Relaxed structures from a DFT study of B on N's site beside a vacancy of N in free-standing monolayer h-BN

They can include metastable forms and reference structures, such as a clean host or a free molecule. Learned potentials proposed many of the starting structures, and made any amorphous part.

A slab (B82N79, charge -2, net moment 1 μB), relaxed in rev-vdW-DF2:
161
Lattice="22.5838 0 0 -11.2919 19.5581 0 0 0 16" pbc="T T F"
N 3.748 7.964 7.143
B 2.498 8.696 7.13
B 5.005 8.683 7.146
N 2.503 10.147 7.101
N 5.011 10.134 7.128
N -0.003 10.164 7.132
B 1.252 10.88 7.108
B 3.759 10.864 7.109
N 1.251 12.328 7.102
N 3.759 12.314 7.109
B 2.507 13.046 7.108
B -0.004 13.054 7.128
N -0.005 14.502 7.142
N 2.506 14.494 7.124
B 1.252 15.222 7.142
B 10.031 0.007 7.246
B 12.554 0.006 7.232
N 2.47 5.796 7.236
N 4.989 5.79 7.225
N 7.513 5.787 7.233
B 1.231 6.525 7.231
B 3.731 6.509 7.196
B 6.25 6.506 7.209
B 8.775 6.506 7.241
N -1.254 8.007 7.219
N 1.243 7.982 7.159
N 6.262 7.958 7.175
N 8.78 7.956 7.232
B -2.509 8.716 7.242
B 0.001 8.717 7.164
B 7.521 8.678 7.2
N 7.524 10.128 7.2
N -2.512 10.163 7.211
B -3.767 10.881 7.25
B -1.258 10.885 7.164
B 6.268 10.854 7.167
N -3.77 12.329 7.244
N -1.26 12.333 7.154
N 6.269 12.303 7.181
B 5.016 13.032 7.153
B -2.516 13.055 7.202
N -2.518 14.503 7.213
N 5.014 14.479 7.178
B -1.262 15.226 7.185
B 3.764 15.213 7.162
N -1.261 16.674 7.203
N 1.253 16.671 7.167
N 3.765 16.662 7.194
B -0.003 17.396 7.195
B 2.513 17.391 7.192
N 0 18.844 7.219
N 2.519 18.84 7.224
B 7.505 0.007 7.301
B 15.074 0.002 7.273
N 7.508 1.455 7.291
N 10.036 1.455 7.258
N 12.563 1.454 7.259
N 15.091 1.452 7.301
B 6.237 2.173 7.314
B 8.769 2.173 7.27
B 11.3 2.173 7.264
B 13.831 2.171 7.29
N 6.236 3.623 7.284
N 8.771 3.621 7.263
N 11.305 3.621 7.276
N 13.843 3.619 7.313
B 4.957 4.337 7.292
B 7.5 4.338 7.258
B 10.037 4.338 7.267
B 12.574 4.337 7.298
B 15.119 4.334 7.348
N -0.026 5.819 7.301
N 10.039 5.787 7.263
N 12.566 5.785 7.305
B 11.301 6.506 7.285
B 13.827 6.505 7.329
B -1.246 6.57 7.298
N -3.749 7.974 7.305
N 11.299 7.955 7.291
N 13.817 7.955 7.33
N 16.331 7.957 7.34
B -5.005 8.693 7.313
B 10.038 8.678 7.268
B 12.557 8.678 7.319
B 15.072 8.681 7.338
N -5.015 10.145 7.293
N 10.038 10.126 7.284
N 12.552 10.128 7.339
N 15.063 10.133 7.34
B -6.271 10.867 7.323
B 8.781 10.851 7.257
B 11.294 10.852 7.335
N -6.276 12.318 7.334
N 8.78 12.298 7.293
B 7.525 13.024 7.258
B -5.026 13.051 7.299
N -5.028 14.499 7.317
N 7.523 14.468 7.305
B -3.775 15.226 7.274
B 6.27 15.196 7.262
N 6.266 16.639 7.311
N -3.777 16.673 7.29
B -2.521 17.397 7.251
B 5.024 17.381 7.268
N -2.521 18.844 7.262
N 5.03 18.831 7.306
B 4.979 0.009 7.427
N 17.613 1.446 7.439
N 4.983 1.457 7.376
B 16.364 2.168 7.364
N 3.691 3.631 7.375
N 16.396 3.618 7.382
B 2.397 4.343 7.378
B 17.69 4.328 7.422
N -2.468 5.81 7.386
N 15.093 5.783 7.35
N 17.617 5.781 7.383
B -3.727 6.518 7.363
B 16.351 6.503 7.356
B 13.806 10.857 7.357
N 11.292 12.299 7.383
N 13.802 12.306 7.39
B -7.532 13.043 7.385
B 10.035 13.025 7.378
B 12.545 13.032 7.426
N -7.536 14.49 7.425
B -6.286 15.225 7.389
B 8.778 15.192 7.43
N -6.29 16.671 7.419
B -5.039 17.398 7.357
N -5.042 18.844 7.356
B 6.293 19.547 7.425
B 3.704 2.174 7.45
N 18.998 3.618 7.502
B -2.271 4.368 7.474
B -0.18 4.373 7.475
N 10.033 14.467 7.461
N 12.543 14.475 7.502
B 13.79 15.22 7.503
N 8.771 16.628 7.527
B -7.552 17.401 7.52
B 7.521 17.35 7.456
N -7.56 18.846 7.546
N 7.513 18.788 7.532
B 18.887 2.155 7.615
N 1.113 3.657 7.564
B 11.286 15.203 7.558
N -8.798 16.663 7.576
B 2.459 0.021 7.714
N 2.474 1.473 7.655
N 11.282 16.634 7.705
B 10.023 17.356 7.732
B 12.528 17.4 7.725
B 8.76 19.469 7.805
N 20.036 1.361 7.918
N -10.064 18.828 7.884
B 1.244 2.229 8.041
N 10.002 18.766 7.963
B 11.251 19.543 8.275
B 21.287 1.766 8.414
B 0.093 1.515 8.899
